Relaxed structures: amorphous Ga8Se57Te35

A learned potential made each cell by melting and quenching, and DFT then relaxed it at 0 K.

A cell of the glass, with its volume free (Ga8Se57Te35), relaxed in r2SCAN+rVV10:
100
Lattice="14.6274 0 0 0 14.6274 0 0 0 14.6274" pbc="T T T"
Se 12.531 3.12 0.003
Te 0.314 3.963 0.174
Te 5.15 13.873 0.168
Te 1.063 8.139 0.308
Te 12.599 13.654 0.25
Se 3.343 4.995 0.455
Ga 7.406 6.156 0.729
Se 6.346 2.035 0.825
Se 9.29 4.666 0.847
Te 14.097 11.469 0.893
Se 10.475 8.201 1.108
Se 4.753 8.986 1.166
Te 8.035 8.683 1.729
Ga 4.826 3.648 1.778
Ga 4.192 6.779 1.881
Te 13.647 8.494 2.129
Te 2.982 10.52 2.413
Se 1.349 14.616 2.416
Se 6.15 5.538 2.718
Se 8.486 13.65 3.059
Te 3.817 0.091 3.209
Te 10.922 2.079 3.159
Se 2.557 6.661 3.595
Se 3.85 2.586 3.735
Te 0.52 12.529 3.679
Te 7.057 0.97 3.752
Se 10.694 14.285 3.835
Te 14.128 4.066 3.87
Se 10.221 5.419 4.056
Se 14.081 6.706 4.147
Se 11.279 9.194 4.298
Se 6.412 10.867 4.608
Te 2.531 8.944 4.69
Ga 11.794 6.954 4.994
Se 13.828 1.328 5.101
Se 7.88 7.507 5.148
Se 5.775 8.688 5.132
Te 13.459 10.147 5.387
Te 10.184 3.326 5.598
Se 8.464 11.101 5.946
Se 7.137 0.065 6.233
Te 13.221 3.386 6.458
Te 2.413 5.123 6.489
Se 7.065 4.06 6.558
Se 12.125 12.03 6.564
Te 0.202 13.829 6.682
Se 3.251 11.337 6.898
Se 2.427 0.468 7.016
Te 8.527 8.924 7.195
Te 10.031 0.384 7.308
Se 4.566 6.322 7.262
Se 12.083 6.426 7.337
Te 5.964 1.977 7.518
Se 0.965 11.206 7.454
Se 14.22 7.492 7.693
Se 8.842 4.511 8.042
Ga 3.407 13.304 8.295
Se 11.373 10.98 8.543
Se 12.188 1.423 8.609
Se 3.777 8.092 8.569
Se 1.491 4.319 8.69
Te 5.843 10.864 8.995
Se 5.676 13.482 9.053
Se 13.76 14.45 9.213
Se 0.405 6.381 9.504
Te 8.878 1.132 9.719
Se 8.056 6.857 10.049
Se 13.203 10.759 9.953
Se 4.965 4.681 10.094
Se 8.191 10.804 10.103
Se 1.898 12.935 10.223
Se 11.453 7.706 10.279
Te 1.932 0.767 10.81
Te 10.876 5.223 10.755
Se 3.7 7.272 10.863
Se 13.262 4.1 10.996
Se 9.88 13.711 10.965
Se 4.425 1.124 11.08
Ga 6.856 5.25 11.498
Te 2.493 9.433 11.532
Te 7.594 8.796 11.7
Se 8.055 3.249 11.899
Te 4.736 11.027 11.857
Te 12.757 12.561 12.04
Te 3.954 3.444 12.108
Se 10.763 8.851 12.184
Te 12.261 2.137 12.261
Se 6.605 13.691 12.624
Se 13.761 10.459 13.066
Te 14.626 6.239 13.235
Ga 8.954 13.846 13.222
Se 1.444 0.209 13.449
Se 6.162 6.629 13.379
Te 10.383 6.574 13.689
Ga 8.294 2.836 14.204
Se 9.772 11.727 14.166
Se 3.505 12.025 14.199
Se 3.254 1.237 14.32
Te 7.406 10.799 14.524
Se 9.759 0.97 14.596

A cell of the glass, with its volume free (Ga8Se57Te35), relaxed in r2SCAN+rVV10:
100
Lattice="14.78 0 0 0 14.78 0 0 0 14.78" pbc="T T T"
Te 5.974 1.722 0.113
Se 11.573 7.929 0.131
Se 5.607 11.492 0.484
Se 13.215 12.417 0.672
Te 3.366 12.917 0.777
Se 3.421 3.793 0.916
Se 13.001 1.314 1.303
Te 0.119 10.568 1.261
Ga 7.034 13.363 1.273
Se 10.703 0.97 1.497
Te 7.816 3.436 1.463
Te 2.323 1.632 1.648
Se 1.87 5.485 1.706
Te 6.96 5.973 1.933
Se 5.606 0.245 2.202
Te 12.776 6.131 2.309
Ga 9.024 10.379 2.335
Se 3.462 8.872 2.437
Te 14.206 14.107 2.443
Ga 5.22 10.461 2.731
Se 8.727 12.713 2.877
Se 7.171 9.011 3.095
Se 11.188 9.803 3.148
Se 1.095 11.605 3.22
Se 0.479 3.179 3.426
Te 10.732 7.349 3.716
Se 10.055 1.171 3.762
Se 5.268 5.539 3.936
Se 4.924 12.263 4.213
Te 9.81 3.661 4.297
Ga 3.934 7.63 4.429
Te 13.887 5.081 4.734
Se 14.578 1.433 4.883
Ga 7.191 12.533 4.903
Te 0.247 8.634 5.151
Se 1.869 6.628 5.292
Te 11.608 13.304 5.384
Se 7.271 0.049 5.576
Ga 7.216 9.012 5.621
Se 3.146 3.173 5.701
Se 11.742 4.033 5.874
Ga 6.605 5.644 6.048
Se 12.545 11.083 6.113
Se 8.479 7.055 6.199
Se 1.446 13.261 6.239
Se 4.912 8.772 6.305
Se 8.302 10.987 6.305
Se 6.996 3.33 6.604
Se 13.141 7.712 6.568
Se 2.656 11.328 6.62
Ga 1.348 1.9 6.731
Se 12.964 14.593 7.138
Se 4.799 6.095 7.585
Te 4.657 3.458 7.742
Te 11.226 1.561 7.925
Se 1.161 9.978 7.963
Te 6.752 14.415 8.013
Se 2.031 14.747 8.016
Se 11.377 10.739 8.089
Te 14.68 3.326 8.407
Se 8.971 13.296 8.563
Te 13.008 8.69 9.044
Te 1.808 6.817 9.166
Te 8.822 4.062 9.274
Te 5.271 11.604 9.326
Se 8.833 8.817 9.447
Se 2.024 4.269 9.509
Se 10.314 0.076 9.786
Se 13.435 12.346 9.886
Se 14.336 6.694 10.311
Se 4.057 9.56 10.345
Te 1.698 10.526 10.422
Se 7.919 2.149 10.648
Se 4.21 1.596 10.773
Se 6.967 8.933 10.781
Te 14.485 14.391 10.893
Se 10.683 4.876 11.003
Te 10.682 9.698 11.2
Se 9.431 12.015 11.46
Se 5.872 3.064 11.562
Te 6.187 12.89 11.58
Se 6.956 6.691 11.83
Te 11.702 2.022 12.046
Se 4.705 6.28 12.165
Te 13.349 10.817 12.157
Te 1.077 2.759 12.549
Te 4.044 14.431 12.475
Te 13.171 7.932 12.864
Se 12.826 14.643 12.854
Te 13.442 3.843 13.29
Te 9.66 4.577 13.344
Se 1.915 8.074 13.766
Te 9.189 7.23 13.946
Te 9.83 12.345 13.958
Se 1.888 11.577 14.117
Se 8.045 14.444 14.138
Se 1.208 0.84 14.197
Te 4.219 7.493 14.473
Se 0.633 6.133 14.661
Se 8.513 10.29 14.715

A cell of the glass, with its volume free (Ga8Se57Te35), relaxed in r2SCAN+rVV10:
100
Lattice="14.7368 0 0 0 14.7368 0 0 0 14.7368" pbc="T T T"
Se 4.57 2.864 0.049
Se 13.046 3.475 0.015
Te 7.605 9.415 0.04
Te 0.464 12.466 0.035
Te 12.082 9.448 0.087
Te 13.646 1.025 0.3
Se 8.309 13.28 0.269
Se 8.892 3.772 0.518
Se 12.382 12.062 0.517
Ga 9.526 6.083 0.728
Se 6.163 12.565 0.706
Se 0.663 6.808 1.291
Se 1.605 4.678 1.67
Se 0.787 10.523 1.728
Te 3.281 10.06 1.801
Ga 13.049 6.582 1.948
Te 5.371 0.026 2.253
Se 5.567 5.532 2.314
Se 6.525 9.376 2.427
Se 9.401 10.725 2.779
Te 10.306 1.428 2.895
Te 12.959 0.748 2.998
Te 11.545 12.164 2.991
Se 9.401 6.541 3.144
Se 12.671 8.69 3.097
Ga 7.064 7.179 3.198
Se 4.36 2.296 3.591
Se 12.814 4.814 3.552
Se 3.685 13.413 3.581
Ga 0.429 4.21 3.694
Te 6.46 3.612 3.768
Ga 10.354 8.739 3.75
Te 9.212 13.808 3.899
Se 1.046 2.108 4.641
Se 7.347 0.757 5.047
Te 4.089 6.865 5.024
Se 4.992 12.148 5.096
Se 1.16 5.768 5.443
Se 6.595 7.199 5.568
Se 11.91 2.947 5.808
Se 13.757 10.554 5.906
Te 1.267 11.703 5.937
Te 13.582 6.603 6.013
Se 12.034 12.117 6.113
Se 9.984 8.867 6.186
Te 7.84 10.17 6.387
Ga 14.294 2.223 6.45
Se 8.464 1.875 6.797
Se 5.047 3.424 6.861
Te 10.888 0.767 6.995
Te 5.699 13.763 6.99
Se 9.474 5.533 7.412
Se 13.817 0.087 7.474
Se 3.672 6.943 7.56
Te 11.769 4.751 7.949
Te 8.789 12.564 7.867
Se 4.176 9.2 7.995
Se 0.06 7.534 8.156
Se 1.807 11.36 8.385
Te 3.488 1.919 8.474
Se 14.59 3.557 8.463
Te 6.067 4.988 8.526
Te 11.316 11.684 8.599
Se 12.924 8.515 9.07
Te 6.478 9.272 9.137
Ga 13.424 1.599 9.33
Se 10.964 1.756 9.369
Se 7.716 3.175 9.575
Te 9.276 7.386 9.588
Te 4.61 12.913 9.632
Te 1.734 13.59 9.744
Te 6.003 0.629 9.99
Te 2.513 3.907 10.116
Se 14.08 12.411 10.208
Te 11.835 6.61 10.592
Se 2.053 8.26 10.824
Se 8.179 14.137 10.978
Se 4.715 4.587 11.393
Se 5.525 8.032 11.4
Se 14.385 1.111 11.456
Te 8.701 9.437 11.641
Se 10.484 11.262 11.624
Se 14.376 5.498 11.681
Se 2.4 10.349 11.739
Se 10.585 3.943 11.771
Se 13.271 13.816 11.908
Te 8.035 3.902 12.016
Se 12.442 10.121 12.358
Te 0.574 7.434 12.801
Te 4.854 9.932 12.917
Se 2.824 14.539 12.944
Te 8.137 0.53 13.27
Se 4.125 4.856 13.659
Se 10.663 0.603 13.759
Ga 10.817 3.03 14.043
Se 7.643 6.954 14.249
Se 3.109 12.604 14.271
Te 2.298 1.699 14.575
Se 11.74 6.478 14.63
Se 3.707 8.373 14.658

A cell of the glass, with its volume free (Ga8Se57Te35), relaxed in r2SCAN+rVV10:
100
Lattice="14.7668 0 0 0 14.7668 0 0 0 14.7668" pbc="T T T"
Se 4.375 11.874 0.532
Te 10.714 2.891 0.55
Se 0.124 3.415 0.735
Ga 4.798 7.027 0.849
Se 7.073 6.358 0.95
Se 8.773 12.689 1.015
Se 11.133 7.995 1.142
Te 13.219 6.468 1.198
Se 2.907 5.68 1.585
Se 12.954 11.018 1.608
Se 13.971 14.624 1.593
Ga 1.818 7.878 1.683
Se 2.952 1.12 1.973
Se 7.785 10.844 2.154
Se 10.493 4.894 2.287
Se 4.012 8.839 2.379
Te 1.062 2.542 2.945
Se 8.484 3.748 2.948
Se 4.241 12.518 2.861
Te 9.066 14.456 2.908
Se 14.65 7.454 3.093
Te 7.492 7.479 3.191
Te 12.12 13.604 3.276
Se 6.433 14.618 3.513
Te 12.175 2.782 3.743
Te 9.709 10.447 3.76
Te 2.24 11.222 3.815
Te 5.719 2.23 3.885
Se 5.847 6.021 4.55
Se 0.829 13.222 4.538
Ga 4.445 7.957 4.678
Te 9.348 2.331 4.968
Se 12.685 0.571 5.075
Se 12.482 10.827 5.355
Se 9.172 12.28 5.458
Se 2.282 7.44 5.63
Te 12.353 6.47 5.738
Se 5.67 9.765 5.73
Se 12.996 4.022 5.928
Te 14.577 9.468 5.899
Se 3.461 0.503 5.992
Se 6.911 2.609 6.088
Te 3.088 4.268 6.266
Te 8.487 6.422 6.302
Te 3.631 10.927 6.718
Te 1.673 13.584 6.967
Se 9.385 10.681 7.379
Se 10.703 6.926 7.583
Te 3.977 2.164 7.837
Se 9.729 0.718 7.86
Te 11.882 11.139 7.946
Te 2.985 6.471 7.956
Se 0.284 10.9 7.978
Se 0.238 1.854 8.103
Se 7.106 5.48 8.221
Se 12.917 0.807 8.488
Se 7.712 14.439 8.451
Se 9.252 2.915 8.781
Te 4.944 11.864 9.07
Se 11.165 3.94 9.699
Se 13.692 7.392 9.702
Te 6.538 7.467 9.712
Se 2.768 12.931 9.748
Te 0.358 3.686 9.862
Ga 0.245 9.375 9.985
Te 8.272 10.671 9.989
Se 4.159 4.638 10.294
Se 13.284 14.118 10.284
Se 2.49 8.997 10.655
Te 8.366 13.453 10.699
Se 5.187 1.153 10.911
Te 11.635 11.263 11.09
Ga 3.441 2.731 11.561
Se 14.122 11.039 11.562
Se 1.148 2.115 11.703
Te 8.271 6.923 11.752
Se 10.94 8.827 11.803
Se 10.891 4.707 11.876
Te 8.843 1.514 12.135
Te 13.141 7.601 12.188
Te 5.036 11.146 12.166
Se 12.917 0.651 12.257
Te 4.25 14.106 12.369
Ga 5.019 5.238 12.478
Se 1.028 5.74 12.532
Se 7.409 10.635 12.624
Se 7.343 4.725 12.659
Ga 2.184 7.827 12.724
Se 4.589 7.531 13.225
Te 10.763 14.664 13.437
Se 12.354 3.79 13.593
Se 4.028 3.433 13.861
Se 7.17 1.612 14.068
Se 6.049 14.36 14.346
Ga 1.943 4.59 14.413
Se 1.15 9.09 14.503
Se 11.673 9.872 14.638
Te 13.486 12.82 14.611
Te 1.785 0.221 14.651
Te 1.83 12.134 14.674

A cell of the glass, with its volume free (Ga8Se57Te35), relaxed in r2SCAN+rVV10:
100
Lattice="14.6928 0 0 0 14.6928 0 0 0 14.6928" pbc="T T T"
Te 8.331 0.677 0.519
Se 7.611 7.624 0.513
Se 13.664 13.262 0.559
Ga 1.504 7.939 0.755
Se 3.922 13.725 0.899
Se 2.743 4.196 0.998
Se 13.804 8.171 1.086
Se 12.834 4.556 1.367
Se 8.931 5.096 1.373
Se 2.196 10.192 1.374
Te 6.455 9.749 1.473
Te 10.632 3.248 1.625
Se 3.225 6.506 1.674
Te 12.908 0.732 1.837
Se 5.281 0.026 2.585
Te 10.978 11.093 2.72
Se 10.375 8.658 2.769
Te 12.774 6.702 2.934
Te 4.01 9.369 2.882
Se 7.076 13.27 3.043
Se 10.844 14.373 2.963
Te 3.433 2.964 3.127
Te 1.027 14.18 3.48
Ga 8.314 4.939 3.688
Se 7.48 2.676 4.109
Se 0.254 5.468 4.051
Se 1.371 1.909 4.226
Se 6.292 6.136 4.185
Se 6.876 8.413 4.19
Se 1.812 7.119 4.411
Se 11.42 3.108 4.647
Se 6.262 11.627 4.569
Se 2.583 12.717 4.89
Se 10.387 5.3 4.953
Te 12.52 11.321 5.129
Se 13.38 8.856 5.163
Se 11.583 14.278 5.317
Te 9.308 8.237 5.591
Te 8.883 2.261 6.177
Te 9.184 14.016 6.213
Se 1.641 8.065 6.667
Se 3.623 0.197 6.931
Te 4.118 7.776 6.947
Se 12.5 3.353 6.974
Te 12.027 7.599 7.011
Te 5.886 12.378 7
Se 1.822 13.245 7.073
Te 9.931 11.245 7.202
Te 14.146 1.504 7.268
Se 6.553 1.802 7.368
Te 3.953 4.831 7.425
Se 7.188 5.327 7.45
Se 1.46 4.502 7.452
Te 7.619 7.876 7.874
Se 12.465 14.365 8.075
Se 14.208 10.815 8.359
Se 7.681 10.965 8.357
Se 3.439 1.639 8.753
Ga 12.8 9.029 9.171
Se 7.191 0.869 9.454
Ga 13.706 12.835 9.514
Se 9.71 3.392 9.608
Te 11.536 5.23 9.625
Se 2.128 10 9.677
Te 7.506 4.669 9.93
Te 3.998 6.448 9.855
Se 1 14.078 10.017
Te 0.848 3.813 10.057
Se 4.744 12.767 10.079
Te 10.218 13.734 10.062
Se 14.132 7.316 10.167
Ga 4.857 0.451 10.291
Se 10.818 9.456 10.507
Se 4.306 9.397 10.637
Ga 2.467 12.298 10.634
Te 3.28 4.111 11.394
Ga 0.673 8.856 11.433
Te 7.972 12.626 11.356
Se 12.148 12.695 11.413
Se 10.362 6.101 11.81
Se 12.471 1.144 12.008
Se 4.343 1.185 12.534
Te 8.169 1.423 12.529
Te 11.825 9.413 12.817
Se 14.394 10.601 12.771
Se 8.035 3.898 12.907
Te 0.191 3.965 12.925
Ga 3.506 9.741 12.94
Se 2.167 7.709 13.039
Se 2.102 11.749 12.981
Se 12.422 3.199 13.089
Te 6.258 6.967 13.142
Te 14.437 14.463 13.067
Se 11.946 6.8 13.308
Se 5.002 13.77 13.535
Se 5.8 4.539 13.655
Te 8.911 11.569 13.725
Se 5.609 10.45 13.805
Te 10.398 13.689 14.549
Te 0.954 1.84 14.648
